Relaxed point defects in HgGa4As4S (I-4)

Each is one defect in a periodic cell, named by the atoms that it adds and removes. Nearby atoms may have rearranged, and its site needn't be the most stable one. Unless it was free, the lattice is the bulk crystal's, which may come from another functional.

Ga in place of one S atom (As20Ga21Hg5S4, charge +1), relaxed in r2SCAN:
50
Lattice="0 9.034 -5.719 9.034 0 -5.719 -4.517 -4.517 -8.5785" pbc="T T T"
Ga 1.747 3.555 -17.151
As 3.561 2.605 -15.783
S -0.02 4.488 -15.683
Ga 2.554 0.899 -14.373
Hg 4.523 -4.427 -14.319
Ga -0.962 2.723 -14.287
Hg 4.527 4.521 -14.292
As 0.9 1.927 -12.937
As 2.559 -3.662 -12.788
Ga 4.496 -0.015 -12.76
As -2.667 3.572 -12.787
As 6.505 3.676 -12.825
As 2.639 5.459 -12.764
Ga 3.446 -1.838 -11.499
Hg 0.082 -0.03 -11.45
Ga 5.587 1.865 -11.536
Ga 7.306 5.507 -11.469
Ga -3.624 1.795 -11.426
Ga 1.826 3.611 -11.439
Ga -1.844 5.434 -11.447
Ga 3.639 7.236 -11.422
As 3.625 2.505 -10.162
As 5.39 -2.581 -10.138
As -3.51 -2.532 -10.053
As 5.478 6.364 -10.098
As -1.843 1.002 -9.958
S 0.011 4.538 -10.023
As 1.854 -1.038 -9.857
As 7.19 1.004 -9.932
Ga 6.317 -0.883 -8.657
Ga -2.56 -0.828 -8.599
Ga 2.724 0.855 -8.612
Ga -0.842 2.769 -8.6
Hg 4.447 4.492 -8.623
Ga 0.896 6.336 -8.589
Ga 0.879 -2.777 -8.515
Ga 8.173 2.751 -8.545
As 0.982 1.902 -7.256
As -0.928 7.217 -7.268
As -0.923 -1.901 -7.181
S 4.508 -0.035 -7.149
As 6.372 3.507 -7.078
As 2.595 5.456 -7.074
Hg 0.046 0.022 -5.706
Ga 5.38 1.734 -5.711
Ga 1.807 3.602 -5.729
As 3.565 2.613 -4.355
S 0.013 4.533 -4.288
As 1.931 -0.947 -4.196
Ga 2.731 0.903 -2.857

Ga in place of one S atom (As20Ga21Hg5S4, charge +3), loosely relaxed in r2SCAN:
50
Lattice="0 9.034 -5.719 9.034 0 -5.719 -4.517 -4.517 -8.5785" pbc="T T T"
Ga 1.775 3.563 -17.202
As 3.582 2.637 -15.853
S -0.013 4.465 -15.729
Ga 2.471 1.001 -14.531
Ga -1.038 2.723 -14.377
Hg 4.524 4.535 -14.359
Hg 4.521 -4.494 -14.282
As 0.856 1.982 -12.976
As 6.464 3.658 -12.854
As 2.589 -3.624 -12.806
As -2.656 3.538 -12.79
As 2.68 5.466 -12.814
Ga 3.184 0.547 -11.98
Ga -3.634 1.756 -11.466
Ga 1.751 3.7 -11.478
Ga -1.805 5.376 -11.481
Ga 7.286 5.479 -11.482
Hg 0.075 0.017 -11.449
Ga 3.626 7.222 -11.421
Ga 3.513 -2.091 -11.218
Ga 5.668 2.232 -11.129
As -3.529 -2.666 -10.112
As 5.539 -2.572 -10.1
As 3.471 2.498 -10.141
As 5.479 6.375 -10.13
As -1.872 1 -9.961
S -0.024 4.522 -10.017
As 7.218 0.951 -9.886
As 1.869 -1.017 -9.816
Ga -2.332 -1.047 -8.88
Ga -0.845 2.712 -8.566
Ga 8.215 2.752 -8.567
Ga 0.872 6.328 -8.616
Ga 0.857 -2.848 -8.512
Ga 6.317 -0.864 -8.547
Ga 2.743 0.831 -8.482
Hg 4.538 4.578 -8.533
As -0.908 -1.914 -7.183
As 0.985 1.918 -7.224
As -0.92 7.181 -7.248
S 4.534 -0.016 -7.101
As 6.419 3.491 -7.089
As 2.556 5.427 -7.114
Hg 0.058 0.038 -5.741
Ga 5.389 1.798 -5.68
Ga 1.82 3.606 -5.701
As 3.577 2.624 -4.339
S 0.007 4.509 -4.303
As 1.908 -0.976 -4.235
Ga 2.737 0.857 -2.907

Ga in place of one S atom (As20Ga21Hg5S4, charge -3), relaxed in r2SCAN:
50
Lattice="0 9.034 -5.719 9.034 0 -5.719 -4.517 -4.517 -8.5785" pbc="T T T"
Ga 1.795 3.625 -17.243
As 3.503 2.607 -15.86
As 5.424 6.374 -15.766
S -0.02 4.507 -15.743
Hg 4.471 -4.376 -14.298
Ga 2.822 0.899 -14.255
Ga -0.962 2.779 -14.253
Hg 4.632 4.382 -14.295
As 0.941 1.95 -13.054
Ga 4.525 -0.003 -12.879
As 2.556 -3.516 -12.759
As -2.678 3.614 -12.766
As 2.675 5.388 -12.817
As 6.485 3.526 -12.69
Ga 3.647 -1.686 -11.479
Hg 0.088 0.058 -11.488
Ga 5.404 1.677 -11.468
Ga 1.8 3.57 -11.456
Ga 7.278 5.444 -11.479
Ga 3.633 7.188 -11.477
Ga -3.602 1.825 -11.378
Ga -1.829 5.466 -11.422
As -3.456 -2.582 -10.118
As 3.565 2.61 -10.091
As 5.475 6.396 -10.121
As -1.835 0.927 -9.96
S -0.005 4.518 -9.988
As 1.884 -1.026 -9.903
As 7.138 0.995 -9.87
Ga 6.326 -0.916 -8.624
Ga 2.685 0.885 -8.634
Ga -0.908 2.702 -8.562
Hg 4.46 4.51 -8.601
Ga 0.893 6.328 -8.573
Ga 0.923 -2.747 -8.51
Ga -2.769 -0.855 -8.516
Ga 8.16 2.703 -8.488
As -0.938 -1.935 -7.251
S 4.506 -0.016 -7.159
As 0.96 1.896 -7.224
As -0.928 7.19 -7.224
As 6.386 3.622 -7.102
As 2.598 5.508 -7.053
Ga 5.431 1.836 -5.759
Hg -0.072 -0.006 -5.715
Ga 1.793 3.632 -5.734
As 3.578 2.63 -4.4
As 1.916 -0.985 -4.263
S 0.014 4.521 -4.263
Ga 2.721 0.882 -2.94

Ga in place of one Hg atom (As20Ga21Hg4S5, charge +1), relaxed in r2SCAN:
50
Lattice="0 9.034 -5.719 9.034 0 -5.719 -4.517 -4.517 -8.5785" pbc="T T T"
Ga 1.832 3.598 -17.183
As 3.56 2.614 -15.791
S 0.02 4.51 -15.753
As 5.511 6.438 -15.774
Ga 2.683 0.914 -14.297
Ga -0.921 2.728 -14.32
Ga -4.502 4.517 -14.293
Hg 4.519 4.53 -14.299
As 2.732 -3.607 -12.851
S 4.511 0.019 -12.86
As 0.913 1.932 -12.944
As -2.707 3.602 -12.852
As 6.436 3.592 -12.791
As 2.614 5.472 -12.796
Hg 0.003 0.003 -11.452
Ga -1.813 5.453 -11.471
Ga 3.678 -1.795 -11.428
Ga -3.652 1.798 -11.437
Ga 5.417 1.84 -11.425
Ga 1.784 3.642 -11.447
Ga 7.26 5.42 -11.413
Ga 3.625 7.224 -11.43
As 3.547 2.616 -10.103
As 5.474 6.413 -10.087
As -3.601 -2.71 -10.014
As 1.91 -0.982 -9.965
As -1.918 0.945 -9.958
S -0.045 4.532 -10
As 7.138 0.959 -9.944
Ga 0.907 -2.718 -8.583
Ga -2.739 -0.894 -8.585
Ga 6.34 -0.855 -8.559
Ga 2.72 0.882 -8.622
Ga -0.906 2.703 -8.568
Hg 4.514 4.509 -8.593
Ga 8.104 2.686 -8.531
Ga 0.907 6.323 -8.548
As -0.948 -1.889 -7.256
As 0.967 1.892 -7.257
S 4.514 -0.01 -7.141
As 2.615 5.444 -7.067
As -0.904 7.217 -7.14
As 6.394 3.564 -7.047
Hg 0.008 0.012 -5.738
Ga 5.428 1.776 -5.703
Ga 1.822 3.582 -5.729
As 3.572 2.577 -4.341
As 1.892 -0.977 -4.219
S 0.012 4.465 -4.245
Ga 2.707 0.855 -2.861

As in place of one S atom (As41Ga40Hg10S9, charge -1), relaxed in r2SCAN:
100
Lattice="-9.034 -9.034 -5.719 -13.551 4.517 -2.8595 9.034 0 -11.438" pbc="T T T"
Ga -7.224 -5.414 -17.175
Ga -10.839 -3.609 -17.174
Hg -0.014 -8.999 -17.146
Ga -3.608 -7.232 -17.142
As -5.467 -6.411 -15.812
As -12.602 -2.639 -15.803
As -3.566 -2.601 -15.835
S -9.029 -4.517 -15.722
As 0.002 -4.514 -15.723
As -1.916 -8.078 -15.618
As -7.156 -0.949 -15.649
Ga -9.927 -6.312 -14.271
Ga -0.887 -6.294 -14.296
Hg -13.535 -4.525 -14.281
Hg -4.478 -4.505 -14.302
Hg 4.469 -4.521 -14.299
Ga -8.134 -2.714 -14.275
Ga 0.894 -2.734 -14.298
Ga -11.747 -0.902 -14.338
Ga -2.709 -0.909 -14.319
Ga -6.317 0.892 -14.317
As -10 -1.907 -12.961
As -0.948 -1.875 -12.951
As 0.962 1.904 -12.952
As -8.073 -7.138 -12.95
S -4.518 0.001 -12.861
S 4.52 -0.006 -12.864
As -8.068 1.885 -12.945
As -11.641 -5.487 -12.764
As -2.612 -5.5 -12.773
As -15.455 -3.559 -12.788
As -6.409 -3.562 -12.791
As 2.606 -3.53 -12.766
As -2.617 3.564 -12.786
Ga -16.273 -5.421 -11.47
Ga -7.238 -5.41 -11.456
Ga -10.832 -3.622 -11.454
Ga -1.803 -3.612 -11.488
Ga -7.232 3.61 -11.46
Ga -3.632 -7.226 -11.411
Ga -14.444 -1.803 -11.426
Ga -5.413 -1.805 -11.42
Ga 3.633 -1.807 -11.406
Hg -9.029 -0.019 -11.437
Hg -0.011 0.008 -11.431
Ga -3.622 1.81 -11.421
As -14.519 -6.408 -10.105
As -5.489 -6.417 -10.093
As -12.591 -2.616 -10.1
As -3.548 -2.614 -10.109
As -5.476 2.62 -10.09
S -18.068 -4.524 -10.006
S -9.038 -4.52 -9.994
S -0.006 -4.516 -10.017
As -16.166 -0.965 -9.931
As -7.129 -0.968 -9.916
As 1.903 -0.952 -9.926
As -10.939 0.965 -9.944
As -1.907 0.976 -9.917
Ga -6.322 -8.151 -8.608
Hg -13.541 -4.524 -8.586
Hg -4.511 -4.506 -8.592
Ga -17.163 -2.721 -8.552
Ga 0.889 -2.711 -8.572
Ga -11.746 -0.889 -8.613
Ga -2.719 -0.894 -8.606
Ga -6.319 0.897 -8.601
Ga 2.717 0.903 -8.6
Ga -9.926 2.705 -8.569
Ga -9.927 -6.327 -8.536
Ga -8.137 -2.716 -8.537
As -19.026 -1.913 -7.259
As -8.051 -7.143 -7.246
As -10.021 -1.901 -7.249
As -0.968 -1.898 -7.242
As -8.083 1.88 -7.234
As -11.658 -5.468 -7.069
As -15.439 -3.559 -7.067
As -6.401 -3.575 -7.075
S -13.557 0.002 -7.147
S -4.519 -0.002 -7.146
S 4.516 0 -7.143
As -11.644 3.542 -7.073
Ga -7.262 -5.414 -5.719
Ga -10.809 -3.625 -5.714
Ga -1.806 -3.623 -5.743
Ga -14.46 -1.793 -5.69
Ga -5.423 -1.813 -5.704
Hg -9.019 -0.044 -5.709
Hg -0.002 -0.004 -5.714
Ga -12.655 1.8 -5.693
Ga -3.623 1.794 -5.69
As -3.562 -2.628 -4.377
As -14.508 2.621 -4.364
As -7.111 -0.954 -4.183
As -10.93 0.954 -4.211
As -1.902 0.957 -4.199
Ga -2.71 -0.91 -2.881
Ga -6.313 0.907 -2.883
Ga -9.933 2.709 -2.84
